Relaxed point defects in GePCuS (Pmn21)

Each is one defect in a periodic cell, named by the atoms that it adds and removes. Nearby atoms may have rearranged, and its site needn't be the most stable one. Unless it was free, the lattice is the bulk crystal's, which may come from another functional.

One Cu vacancy (Cu11Ge12P12S12), relaxed in r2SCAN:
47
Lattice="3.7217 -6.5053 6.1835 3.7217 -6.5053 -6.1835 14.8869 -6.5053 0" pbc="T T T"
P 14.898 -12.336 -3.861
S 9.3 -9.226 -3.813
S 13.028 -9.227 -3.801
P 3.726 -5.758 -3.842
Ge 16.785 -13.585 -3.164
Ge 5.547 -7.085 -3.158
Ge 9.297 -7.102 -3.153
Cu 7.441 -10.298 -2.978
Cu 11.161 -10.302 -2.996
Cu 14.924 -10.271 -3.007
P 13.027 -13.676 -0.787
P 16.76 -13.661 -0.78
P 5.576 -7.164 -0.776
P 9.305 -7.164 -0.774
P 13.031 -7.16 -0.773
S 3.724 -3.813 -0.787
S 18.621 -16.786 -0.712
S 7.447 -10.297 -0.702
S 11.159 -10.285 -0.711
S 14.892 -10.282 -0.711
Ge 11.164 -12.416 -0.063
Ge 14.887 -12.412 -0.069
Ge 3.725 -5.866 -0.056
Ge 7.437 -5.903 -0.058
Ge 11.17 -5.9 -0.051
Ge 7.456 -12.423 -0.02
Cu 16.751 -15.716 0.095
Cu 5.593 -9.2 0.14
Cu 9.302 -9.201 0.139
Cu 13.027 -9.214 0.101
Cu 1.912 -2.734 0.08
Cu 5.538 -2.732 0.073
P 14.887 -12.351 2.312
P 11.155 -12.342 2.316
P 7.446 -5.853 2.317
P 3.727 -5.842 2.324
S 5.635 -9.233 2.404
S 9.257 -9.232 2.402
S 13.025 -9.219 2.386
S 1.87 -2.713 2.375
Ge 16.756 -13.606 3.035
Ge 5.58 -7.141 3.016
Ge 9.319 -7.137 3.006
Cu 11.135 -10.276 3.172
Cu 14.894 -10.293 3.184
P 5.585 -7.175 5.402
S 11.165 -10.284 5.469
